Relaxed crystal structures

Y3AlC (Pm-3m), relaxed in r2SCAN:
{"group": "Pm-3m", "cell": {"a": 4.887}, "sites": [["Y", "3c", 0, 0.5, 0.5], ["Al", "1a", 0, 0, 0], ["C", "1b", 0.5, 0.5, 0.5]]}

Y3CSb (Pm-3m), relaxed in r2SCAN:
{"group": "Pm-3m", "cell": {"a": 4.871}, "sites": [["Y", "3c", 0, 0.5, 0.5], ["Sb", "1a", 0, 0, 0], ["C", "1b", 0.5, 0.5, 0.5]]}

Lu3CSb (Pm-3m), relaxed in r2SCAN:
{"group": "Pm-3m", "cell": {"a": 4.716}, "sites": [["Lu", "3c", 0, 0.5, 0.5], ["Sb", "1a", 0, 0, 0], ["C", "1b", 0.5, 0.5, 0.5]]}

Ti3ZnC (Pm-3m), relaxed in PBEsol:
{"group": "Pm-3m", "cell": {"a": 4.12}, "sites": [["Ti", "3c", 0, 0.5, 0.5], ["Zn", "1a", 0, 0, 0], ["C", "1b", 0.5, 0.5, 0.5]]}

Lu3ZnC (Pm-3m), relaxed in PBEsol:
{"group": "Pm-3m", "cell": {"a": 4.674}, "sites": [["Lu", "3c", 0, 0.5, 0.5], ["Zn", "1a", 0, 0, 0], ["C", "1b", 0.5, 0.5, 0.5]]}

Hf3SnC (Pm-3m), relaxed in PBEsol:
{"group": "Pm-3m", "cell": {"a": 4.47}, "sites": [["Hf", "3c", 0, 0.5, 0.5], ["Sn", "1a", 0, 0, 0], ["C", "1b", 0.5, 0.5, 0.5]]}

Zr3ZnC (Pm-3m), relaxed in PBEsol:
{"group": "Pm-3m", "cell": {"a": 4.47}, "sites": [["Zr", "3c", 0, 0.5, 0.5], ["Zn", "1a", 0, 0, 0], ["C", "1b", 0.5, 0.5, 0.5]]}

Y3GeC (Pm-3m), relaxed in r2SCAN:
{"group": "Pm-3m", "cell": {"a": 4.81}, "sites": [["Y", "3c", 0, 0.5, 0.5], ["Ge", "1a", 0, 0, 0], ["C", "1b", 0.5, 0.5, 0.5]]}
